Relaxed point defects in RaBaZr2O6 (P4/mmm)

Each is one defect in a periodic cell, named by the atoms that it adds and removes. Nearby atoms may have rearranged, and its site needn't be the most stable one. Unless it was free, the lattice is the bulk crystal's, which may come from another functional.

One O vacancy (Ba8O47Ra8Zr16, charge +2), loosely relaxed in r2SCAN:
79
Lattice="-8.45 -8.45 0 8.45 -8.45 0 0 -8.45 8.4505" pbc="T T T"
Ra -4.2 -12.651 0.03
Ra -0.025 -8.474 0.02
Ra 4.256 -8.479 0.025
O 2.112 -6.34 0.006
Ra -0.021 -4.203 0.022
Zr 2.114 -14.786 1.936
O 0.002 -19.007 2.127
O -2.11 -16.901 2.127
O -4.223 -14.79 2.122
Zr -2.109 -14.789 2.139
O -6.337 -12.676 2.127
O -2.109 -12.676 2.126
O 6.339 -12.676 2.125
Zr -6.335 -10.561 2.138
O -4.224 -10.559 2.127
Zr -2.112 -10.563 2.123
O 0.002 -10.569 2.127
Zr 2.114 -10.568 2.138
O 4.226 -10.565 2.129
Zr 6.338 -10.565 2.122
O -2.11 -8.451 2.125
O 2.114 -8.452 2.126
Zr -2.116 -6.339 2.138
O 0.003 -6.339 2.122
Zr 2.114 -6.337 2.173
O 2.117 -16.843 2.306
O 0.057 -14.791 2.296
O 4.173 -14.791 2.285
O 2.116 -12.733 2.306
Ba -0.062 -16.96 4.222
Ba -4.223 -16.901 4.226
O -2.17 -14.787 4.224
Ba -8.448 -12.673 4.225
Ba -4.226 -12.674 4.221
Ba -0.056 -12.617 4.219
Ba 4.283 -12.616 4.22
O -6.336 -10.625 4.223
O -2.111 -10.565 4.223
O 6.338 -10.565 4.223
O 2.113 -10.498 4.223
Ba -4.159 -8.512 4.224
Ba -0.001 -8.453 4.227
O -2.054 -6.336 4.223
O 2.115 -6.341 4.223
O 2.112 -16.843 6.139
O 2.112 -12.735 6.137
O 0.055 -14.788 6.159
O 4.17 -14.789 6.151
Zr -2.112 -19.011 6.323
O 0 -19.011 6.318
Zr 2.11 -19.011 6.31
O -2.11 -16.901 6.32
Zr -6.337 -14.789 6.274
O -4.225 -14.788 6.328
Zr -2.108 -14.789 6.309
Zr 6.336 -14.79 6.308
O -6.335 -12.677 6.32
O -2.112 -12.676 6.32
O 6.335 -12.676 6.319
O -4.226 -10.557 6.317
Zr -2.112 -10.564 6.324
O 0 -10.57 6.319
Zr 2.11 -10.567 6.309
O 4.224 -10.572 6.317
O -2.113 -8.451 6.318
O 2.114 -8.452 6.322
O 0.002 -6.338 6.323
Zr 2.111 -14.788 6.516
Ra -0.024 -21.098 8.418
O -2.112 -19.016 8.448
O 2.114 -19.012 8.449
Ra -4.193 -16.927 8.42
O -6.335 -14.791 8.443
O -2.11 -14.788 8.449
O 6.339 -14.788 8.449
Ra -4.2 -12.649 8.425
O -2.112 -10.564 8.448
O 2.114 -10.563 8.448
Ra -0.032 -8.48 8.414

One Ra vacancy (Ba8O48Ra7Zr16, charge -2), loosely relaxed in r2SCAN:
79
Lattice="-8.45 -8.45 0 8.45 -8.45 0 0 -8.45 8.4505" pbc="T T T"
Ra 4.245 -8.444 0
O -4.219 -14.788 2.138
Zr -2.072 -14.825 2.083
Zr 2.076 -14.827 2.085
O 4.224 -14.788 2.133
O -6.331 -12.674 2.135
O -2.118 -12.681 2.14
O 2.121 -12.681 2.135
O 6.333 -12.672 2.138
O -4.227 -10.567 2.131
Zr -2.123 -10.576 2.134
O 0.002 -10.565 2.139
Zr 2.127 -10.576 2.134
O 4.231 -10.565 2.131
Zr -6.374 -10.524 2.085
Zr 6.378 -10.525 2.086
O -2.109 -8.452 2.14
O 2.11 -8.453 2.139
Zr -2.122 -6.325 2.134
O 0.002 -6.338 2.135
Zr 2.128 -6.326 2.132
O 0.002 -19.086 2.213
O -2.18 -16.902 2.214
O 2.183 -16.902 2.212
O 0.002 -14.722 2.209
Ba 0.008 -16.902 4.197
O -6.331 -14.778 4.22
O -2.117 -14.786 4.217
O 2.122 -14.777 4.217
O 6.329 -14.785 4.222
Ba -4.222 -12.673 4.221
Ba 0.003 -12.675 4.221
Ba 4.227 -12.676 4.216
O -6.326 -10.579 4.216
O -2.121 -10.569 4.223
O 2.122 -10.576 4.221
O 6.329 -10.568 4.218
Ba -4.231 -8.451 4.215
Ba 4.221 -8.452 4.224
Ba 0.01 -8.448 4.247
Ba 0 -4.227 4.223
O 0 -10.628 6.228
O -2.185 -8.451 6.225
O 2.18 -8.451 6.226
O 0 -6.27 6.227
Zr -2.124 -19.024 6.308
O 0 -19.015 6.298
Zr 2.125 -19.025 6.306
O -2.11 -16.901 6.299
O 2.115 -16.902 6.296
O -4.229 -14.785 6.302
Zr -2.124 -14.775 6.309
O -0.001 -14.792 6.299
Zr 2.125 -14.776 6.308
O 4.229 -14.786 6.301
O -6.332 -12.681 6.3
O -2.117 -12.673 6.298
O 2.119 -12.672 6.3
O 6.331 -12.679 6.299
O -4.221 -10.566 6.307
O 4.222 -10.572 6.306
Zr -6.375 -14.826 6.354
Zr 6.379 -14.825 6.358
Zr -2.072 -10.525 6.357
Zr 2.075 -10.524 6.356
Ra 0.002 -21.151 8.444
O -2.105 -19.015 8.446
O 2.108 -19.011 8.444
Ra -4.241 -16.903 8.439
Ra 0.001 -16.901 8.441
O -2.108 -14.79 8.446
O 2.109 -14.793 8.444
O -6.275 -14.732 8.444
O 6.279 -14.729 8.444
Ra -4.223 -12.677 8.443
Ra 0.002 -12.653 8.439
Ra 4.227 -12.681 8.448
O -2.17 -10.624 8.446
O 2.173 -10.624 8.445

One Zr vacancy (Ba8O48Ra8Zr15, charge -4), loosely relaxed in r2SCAN:
79
Lattice="-8.45 -8.45 0 8.45 -8.45 0 0 -8.45 8.4505" pbc="T T T"
O -2.113 -10.559 0.006
O 2.113 -6.337 0.024
O -2.115 -2.12 0.007
Ra 0.144 -16.757 0.141
Ra 0.145 -12.822 0.14
Ra 4.084 -12.816 0.136
Ra -4.366 -8.314 0.136
Zr -2.134 -14.79 2.127
O -0.173 -14.788 2.15
O -2.147 -12.666 2.138
O 6.37 -12.665 2.147
Zr -6.337 -10.586 2.126
O -4.212 -10.598 2.14
Zr -2.112 -10.565 2.131
Zr 6.339 -10.565 2.13
O -0.011 -10.529 2.138
Zr 2.113 -10.543 2.127
O 4.238 -10.527 2.142
O -6.338 -8.626 2.148
O -2.075 -8.464 2.144
O 6.304 -8.463 2.137
O 2.113 -8.422 2.132
O -4.048 -6.34 2.15
Zr -2.087 -6.34 2.126
O 0.033 -6.337 2.139
Zr 2.114 -6.339 2.12
O 4.196 -6.341 2.131
O 2.116 -4.257 2.136
O -0.011 -2.152 2.138
O 2.115 -12.503 2.15
Ba 0.161 -16.747 4.063
Ba 4.054 -16.739 4.056
Ba 0.167 -12.838 4.061
Ba 4.053 -12.842 4.058
Ba -0.018 -21.109 4.242
O -2.108 -19.006 4.228
Ba -4.204 -16.924 4.245
O -2.156 -14.789 4.237
Ba -4.204 -12.656 4.242
O -6.335 -10.609 4.238
O -2.11 -10.569 4.229
O 2.112 -10.515 4.237
Ba -0.019 -8.47 4.245
O -2.071 -6.339 4.238
O 2.113 -6.342 4.189
O 2.116 -14.791 4.382
Zr -2.112 -19.015 6.326
O 0.002 -19.017 6.32
Zr 2.112 -19.017 6.323
O -2.119 -16.898 6.321
O 2.117 -16.914 6.339
Zr -6.338 -14.789 6.296
O -4.214 -14.79 6.271
Zr -2.116 -14.789 6.324
O -0.013 -14.789 6.335
Zr 2.112 -14.79 6.34
O 4.239 -14.788 6.34
Zr 6.34 -14.79 6.324
O -6.339 -12.666 6.266
O -2.121 -12.679 6.321
O 2.116 -12.664 6.339
O 6.348 -12.677 6.319
O -4.227 -10.578 6.321
Zr -2.113 -10.564 6.327
O 0.001 -10.56 6.322
Zr 2.112 -10.562 6.322
O 4.224 -10.55 6.32
O -2.102 -8.451 6.322
O 2.11 -8.463 6.27
O -0.011 -6.339 6.265
O -6.34 -14.788 8.257
Ra -4.201 -21.111 8.429
O 2.115 -18.986 8.44
Ra -0.019 -16.923 8.428
Ra 4.248 -16.919 8.427
O -2.081 -14.789 8.44
O 6.31 -14.788 8.439
Ra -0.022 -12.657 8.432
O 2.114 -10.597 8.439
